Relaxed structures: NiMoF6

In NiMoF6, every Mo atom was replaced by Cr or W. Each began in the structure of NiMoF6, and the atoms and the lattice relaxed within its symmetry.

NiMoF6 (R-3), spin-polarized, relaxed in WC (GPAW):
{"group": "R-3", "cell": {"a": 5.042, "c": 13.834}, "sites": [["F", "18f", 0.0104, 0.374, 0.2503], ["Mo", "3b", 0, 0, 0.5], ["Ni", "3a", 0, 0, 0]]}

NiMoF6 (R-3), spin-polarized, relaxed in LDA (SIESTA) (doubtful: it relaxed to a cell whose proportions differ from the given one's by over 8%):
{"group": "R-3", "cell": {"a": 4.73, "c": 13.653}, "sites": [["F", "18f", 0.0033, 0.341, 0.0827], ["Mo", "3b", 0, 0, 0.5], ["Ni", "3a", 0, 0, 0]]}

NiWF6 (R-3), spin-polarized, relaxed in HSE06 (our DFT code):
{"group": "R-3", "cell": {"a": 5.196, "c": 14.02}, "sites": [["F", "18f", 0.0085, 0.3932, 0.2507], ["Ni", "3a", 0, 0, 0], ["W", "3b", 0, 0, 0.5]]}

NiWF6 (R-3), spin-polarized, relaxed in PBEsol (our DFT code):
{"group": "R-3", "cell": {"a": 5.075, "c": 13.944}, "sites": [["F", "18f", 0.0141, 0.3751, 0.2496], ["Ni", "3a", 0, 0, 0], ["W", "3b", 0, 0, 0.5]]}

NiWF6 (R-3), spin-polarized, relaxed in WC (GPAW):
{"group": "R-3", "cell": {"a": 5.078, "c": 13.97}, "sites": [["F", "18f", 0.0138, 0.6384, 0.2497], ["Ni", "3a", 0, 0, 0], ["W", "3b", 0, 0, 0.5]]}

NiWF6 (R-3), spin-polarized, relaxed in r2SCAN+rVV10 (our DFT code):
{"group": "R-3", "cell": {"a": 4.912, "c": 14.005}, "sites": [["F", "18f", 0.0077, 0.6532, 0.2508], ["Ni", "3a", 0, 0, 0], ["W", "3b", 0, 0, 0.5]]}

NiWF6 (R-3), spin-polarized, relaxed in LDA (SIESTA):
{"group": "R-3", "cell": {"a": 4.74, "c": 13.715}, "sites": [["F", "18f", 0.0024, 0.6583, 0.0833], ["Ni", "3a", 0, 0, 0], ["W", "3b", 0, 0, 0.5]]}

NiCrF6 (R-3), held on the lattice of NiMoF6, spin-polarized, relaxed in HSE06 (our DFT code):
{"group": "R-3", "cell": {"a": 5.215, "c": 13.898}, "sites": [["Cr", "3b", 0, 0, 0.5], ["F", "18f", 0.0164, 0.4416, 0.2443], ["Ni", "3a", 0, 0, 0]]}

NiCrF6 (R-3), held on the lattice of NiMoF6, spin-polarized, relaxed in PBEsol (our DFT code):
{"group": "R-3", "cell": {"a": 5.046, "c": 13.813}, "sites": [["Cr", "3b", 0, 0, 0.5], ["F", "18f", 0.0128, 0.4088, 0.2463], ["Ni", "3a", 0, 0, 0]]}

NiCrF6 (R-3), held on the lattice of NiMoF6, spin-polarized, relaxed in r2SCAN (our DFT code):
{"group": "R-3", "cell": {"a": 5.006, "c": 13.918}, "sites": [["Cr", "3b", 0, 0, 0.5], ["F", "18f", 0.0134, 0.4029, 0.2456], ["Ni", "3a", 0, 0, 0]]}

NiCrF6 (R-3), held on the lattice of NiMoF6, spin-polarized, relaxed in r2SCAN+rVV10 (our DFT code):
{"group": "R-3", "cell": {"a": 4.909, "c": 13.93}, "sites": [["Cr", "3b", 0, 0, 0.5], ["F", "18f", 0.0135, 0.3888, 0.2457], ["Ni", "3a", 0, 0, 0]]}
